Relaxed crystal structures

Rh2RuTe6 (P-31m), relaxed in r2SCAN+rVV10:
{"group": "P-31m", "cell": {"a": 6.727, "c": 5.459}, "sites": [["Rh", "2c", "1/3", "2/3", 0], ["Ru", "1b", 0, 0, 0.5], ["Te", "6k", 0.348, 0, 0.2635]]}

Rh2RuTe6 (C2/m), relaxed in r2SCAN+rVV10:
{"group": "C2/m", "cell": {"a": 19.884, "b": 3.998, "c": 5.344, "beta": 88.83}, "sites": [["Ru", "2a", 0, 0, 0], ["Rh", "4i", 0.659, 0, 0.4863], ["Te", "4i", 0.1194, 0, 0.2069], ["Te", "4i", 0.5428, 0, 0.7165], ["Te", "4i", 0.2155, 0, 0.7395]]}

Rh2RuTe6 (Pnma), relaxed in r2SCAN+rVV10:
{"group": "Pnma", "cell": {"a": 33.172, "b": 4.015, "c": 6.423}, "sites": [["Rh", "4c", 0.0506, 0.25, 0.084], ["Rh", "4c", 0.1308, 0.75, 0.5774], ["Ru", "4c", 0.2096, 0.25, 0.0793], ["Te", "4c", 0.997, 0.25, 0.7753], ["Te", "4c", 0.0819, 0.25, 0.4611], ["Te", "4c", 0.0932, 0.75, 0.9444], ["Te", "4c", 0.164, 0.75, 0.2086], ["Te", "4c", 0.1753, 0.25, 0.7122], ["Te", "4c", 0.2452, 0.25, 0.4451]]}

Rh2RuTe6 (Pbca), relaxed in r2SCAN+rVV10:
{"group": "Pbca", "cell": {"a": 19.353, "b": 6.449, "c": 6.452}, "sites": [["Ru", "4a", 0, 0, 0], ["Rh", "8c", 0.335, 0.0002, 0.0007], ["Te", "8c", 0.1226, 0.3732, 0.3764], ["Te", "8c", 0.4584, 0.3695, 0.3688], ["Te", "8c", 0.7885, 0.3661, 0.364]]}

Rh2RuTe6 (Pnma), relaxed in r2SCAN+rVV10:
{"group": "Pnma", "cell": {"a": 39.272, "b": 4.017, "c": 5.357}, "sites": [["Rh", "4c", 0.0461, 0.75, 0.0005], ["Rh", "4c", 0.1279, 0.25, 0.4858], ["Ru", "4c", 0.209, 0.75, -0.0123], ["Te", "4c", 0.0155, 0.25, 0.7584], ["Te", "4c", 0.0659, 0.25, 0.2836], ["Te", "4c", 0.1041, 0.75, 0.7661], ["Te", "4c", 0.1486, 0.75, 0.1992], ["Te", "4c", 0.1877, 0.25, 0.7072], ["Te", "4c", 0.2308, 0.25, 0.2679]]}

Rh2RuTe6 (C2/m), relaxed in r2SCAN+rVV10:
{"group": "C2/m", "cell": {"a": 138.484, "b": 4.006, "c": 5.326, "beta": 90.08}, "sites": [["Ru", "2a", 0, 0, 0], ["Ru", "4i", 0.5232, 0, 0.5009], ["Ru", "4i", 0.0464, 0, 0.0014], ["Ru", "4i", 0.5696, 0, 0.5037], ["Rh", "4i", 0.0925, 0, 0.9978], ["Rh", "4i", 0.6187, 0, 0.0184], ["Rh", "4i", 0.1416, 0, 0.5083], ["Rh", "4i", 0.6646, 0, 1.0006], ["Rh", "4i", 0.1909, 0, 0.013], ["Rh", "4i", 0.7139, 0, 0.5034], ["Rh", "4i", 0.2369, 0, 0.9942], ["Te", "4i", 0.5062, 0, 0.2814], ["Te", "4i", 0.017, 0, 0.7818], ["Te", "4i", 0.0294, 0, 0.22], ["Te", "4i", 0.5402, 0, 0.7203], ["Te", "4i", 0.5526, 0, 0.283], ["Te", "4i", 0.0634, 0, 0.7846], ["Te", "4i", 0.0758, 0, 0.2237], ["Te", "4i", 0.5868, 0, 0.7148], ["Te", "4i", 0.6006, 0, 0.255], ["Te", "4i", 0.1101, 0, 0.7721], ["Te", "4i", 0.1242, 0, 0.3011], ["Te", "4i", 0.6352, 0, 0.791], ["Te", "4i", 0.648, 0, 0.2259], ["Te", "4i", 0.159, 0, 0.7172], ["Te", "4i", 0.1732, 0, 0.2498], ["Te", "4i", 0.6823, 0, 0.7651], ["Te", "4i", 0.6964, 0, 0.2967], ["Te", "4i", 0.2075, 0, 0.7861], ["Te", "4i", 0.2203, 0, 0.2207], ["Te", "4i", 0.7313, 0, 0.7103], ["Te", "4i", 0.7454, 0, 0.2423]]}

Rh2RuTe6 (Cm), relaxed in r2SCAN+rVV10:
{"group": "Cm", "cell": {"a": 19.922, "b": 4.004, "c": 5.352, "beta": 88.67}, "sites": [["Rh", "2a", 0, 0, 0], ["Ru", "2a", 0.6581, 0, 0.4883], ["Rh", "2a", 0.3414, 0, 0.5174], ["Te", "2a", 0.1209, 0, 0.2108], ["Te", "2a", 0.8792, 0, 0.7974], ["Te", "2a", 0.545, 0, 0.7173], ["Te", "2a", 0.4565, 0, 0.2886], ["Te", "2a", 0.2138, 0, 0.7453], ["Te", "2a", 0.783, 0, 0.2735]]}

Rh2RuTe6 (Pnnm), relaxed in r2SCAN+rVV10:
{"group": "Pnnm", "cell": {"a": 5.408, "b": 6.433, "c": 12.179}, "sites": [["Ru", "2a", 0, 0, 0], ["Rh", "4e", 0, 0, 0.3332], ["Te", "4g", 0.2193, 0.3666, 0], ["Te", "8h", 0.2218, 0.367, 0.3348]]}

Rh2RuTe6 (Pnma), relaxed in r2SCAN+rVV10:
{"group": "Pnma", "cell": {"a": 39.905, "b": 3.999, "c": 5.334}, "sites": [["Rh", "4c", 0.0423, 0.75, -0.0011], ["Rh", "4c", 0.1305, 0.25, 0.0428], ["Ru", "4c", 0.2095, 0.75, 0.5397], ["Te", "4c", 0.015, 0.25, 0.7495], ["Te", "4c", 0.0696, 0.25, 0.2587], ["Te", "4c", 0.103, 0.75, 0.7826], ["Te", "4c", 0.1501, 0.75, 0.3281], ["Te", "4c", 0.1886, 0.25, 0.82], ["Te", "4c", 0.2311, 0.25, 0.2576]]}

RuTe2 (Pa-3), no spin, relaxed in r2SCAN+rVV10:
{"group": "Pa-3", "cell": {"a": 6.417}, "sites": [["Ru", "4a", 0, 0, 0], ["Te", "8c", 0.3732, 0.3732, 0.3732]]}

Rh2RuTe6 (P2/m), relaxed in r2SCAN+rVV10:
{"group": "P2/m", "cell": {"a": 5.356, "b": 4.017, "c": 39.278, "beta": 90.4}, "sites": [["Rh", "2m", 0.0051, 0, 0.8369], ["Rh", "2m", 0.49, 0, 0.3371], ["Rh", "2n", 0.0007, 0.5, 0.2553], ["Rh", "2n", 0.4944, 0.5, 0.9187], ["Ru", "1a", 0, 0, 0], ["Ru", "1g", 0.5, 0, 0.5], ["Ru", "2n", 0.0036, 0.5, 0.5818], ["Te", "2m", 0.2088, 0, 0.9394], ["Te", "2m", 0.227, 0, 0.1051], ["Te", "2m", 0.2428, 0, 0.7753], ["Te", "2m", 0.2774, 0, 0.4401], ["Te", "2m", 0.2856, 0, 0.6031], ["Te", "2m", 0.285, 0, 0.2751], ["Te", "2n", 0.2046, 0.5, 0.3578], ["Te", "2n", 0.2205, 0.5, 0.5217], ["Te", "2n", 0.2308, 0.5, 0.6866], ["Te", "2n", 0.2385, 0.5, 0.1938], ["Te", "2n", 0.281, 0.5, 0.0215], ["Te", "2n", 0.2892, 0.5, 0.8566]]}
